Relaxed structures from a DFT study of these cases:
- a full inhibitor layer of methoxytrimethylsilane (bound by SiMe3(OMe) → SiC4H11O* + ½ H2) on bare W(110)
- an inhibitor layer of methoxytrimethylsilane (bound by SiMe3(OMe) → SiC4H11O* + ½ H2) on bare W(110)

They can include metastable forms and reference structures, such as a clean host or a free molecule. Learned potentials proposed many of the starting structures, and made any amorphous part.

A slab (C12H33O3Si3W84), relaxed in r2SCAN+rVV10 with the first 42 atoms held:
135
Lattice="12.9382 0 0 -5.9863 11.47 0 0 0 25" pbc="T T F"
W 3.862 0.273 6
W 11.586 0.819 6
W 6.373 1.365 6
W 1.159 1.912 6
W 8.883 2.458 6
W 3.669 3.004 6
W -1.545 3.55 6
W 6.179 4.096 6
W 0.965 4.643 6
W 8.69 5.189 6
W 3.476 5.735 6
W -1.738 6.281 6
W 5.986 6.827 6
W 0.772 7.374 6
W 8.497 7.92 6
W 3.283 8.466 6
W -1.931 9.012 6
W 5.793 9.558 6
W 0.579 10.104 6
W -4.635 10.651 6
W 3.09 11.197 6
W 0 0 8.235
W 7.724 0.546 8.235
W 2.51 1.092 8.235
W 10.235 1.639 8.235
W 5.021 2.185 8.235
W -0.193 2.731 8.235
W 7.531 3.277 8.235
W 2.317 3.823 8.235
W 10.042 4.37 8.235
W 4.828 4.916 8.235
W -0.386 5.462 8.235
W 7.338 6.008 8.235
W 2.124 6.554 8.235
W -3.09 7.101 8.235
W 4.635 7.647 8.235
W -0.579 8.193 8.235
W 7.145 8.739 8.235
W 1.931 9.285 8.235
W -3.283 9.832 8.235
W 4.441 10.378 8.235
W -0.772 10.924 8.235
W 3.869 0.287 10.466
W 11.591 0.805 10.457
W 6.377 1.384 10.476
W 1.154 1.912 10.474
W 8.888 2.453 10.476
W 3.676 3.015 10.489
W -1.548 3.541 10.465
W 6.176 4.12 10.481
W 0.97 4.641 10.465
W 8.679 5.178 10.494
W 3.466 5.73 10.471
W -1.738 6.28 10.465
W 5.986 6.828 10.483
W 0.77 7.379 10.456
W 8.491 7.901 10.476
W 3.289 8.472 10.465
W -1.934 9.021 10.468
W 5.8 9.563 10.493
W 0.577 10.107 10.465
W -4.637 10.645 10.475
W 3.098 11.195 10.473
W 7.686 0.499 12.64
W 2.52 1.075 12.611
W 10.262 1.605 12.623
W -0.215 2.697 12.606
W -0.37 5.495 12.585
W 2.131 6.574 12.61
W -3.06 7.127 12.6
W 4.619 7.609 12.615
W -0.574 8.195 12.643
W 1.903 9.269 12.614
W -3.24 9.834 12.604
W -0.769 10.951 12.642
W 4.991 2.182 12.676
W 7.631 3.267 12.709
W 2.256 3.826 12.711
W 10.123 4.419 12.689
W 4.843 4.902 12.672
W 7.111 8.743 12.664
W 4.396 10.345 12.702
W -5.967 11.458 12.716
W 7.368 6.034 12.779
C 8.599 1.809 14.117
H 7.878 1.012 14.555
C 4.936 3.678 14.584
C 7.114 10.243 14.642
H 5.138 2.562 14.705
H -2.024 4.73 14.654
H 7.072 9.106 14.7
Si 8.275 4.247 14.933
H 9.247 1.963 14.988
O 2.161 3.898 14.966
H 5.844 4.12 14.999
O 7.588 5.846 14.962
O 4.322 10.303 14.969
H 0.119 3.995 15.119
H 2.272 10.216 15.144
H -4.855 10.483 15.102
C 10.106 4.5 15.4
H 11.682 1.621 15.641
C 0.966 3.626 15.706
H 8.669 7.452 15.704
C 3.155 9.916 15.715
Si 3.62 3.982 15.826
H 3.875 6.419 15.808
Si 5.751 10.628 15.829
H 0.869 2.549 15.85
H 10.473 3.63 15.949
H 3.147 8.833 15.853
C 7.805 6.83 15.962
H 6.915 7.454 16.017
H -2.796 5.374 16.059
H 7.027 2.612 16.402
C 11.642 0.906 16.465
H 3.398 1.668 16.645
C 7.589 3.531 16.572
C 3.761 5.67 16.599
H 0.991 4.143 16.669
H 3.143 10.424 16.683
H 7.967 6.34 16.927
H 10.706 1.049 17.014
C 3.563 2.639 17.122
H 6.924 4.24 17.072
H 5.375 8.493 17.086
H -0.476 1.114 17.159
H 2.881 5.929 17.194
H 8.406 3.301 17.262
H 4.635 5.72 17.254
C 5.732 9.497 17.328
H 4.526 2.592 17.638
H 6.742 9.403 17.735
H 2.789 2.789 17.878
H 5.095 9.889 18.125
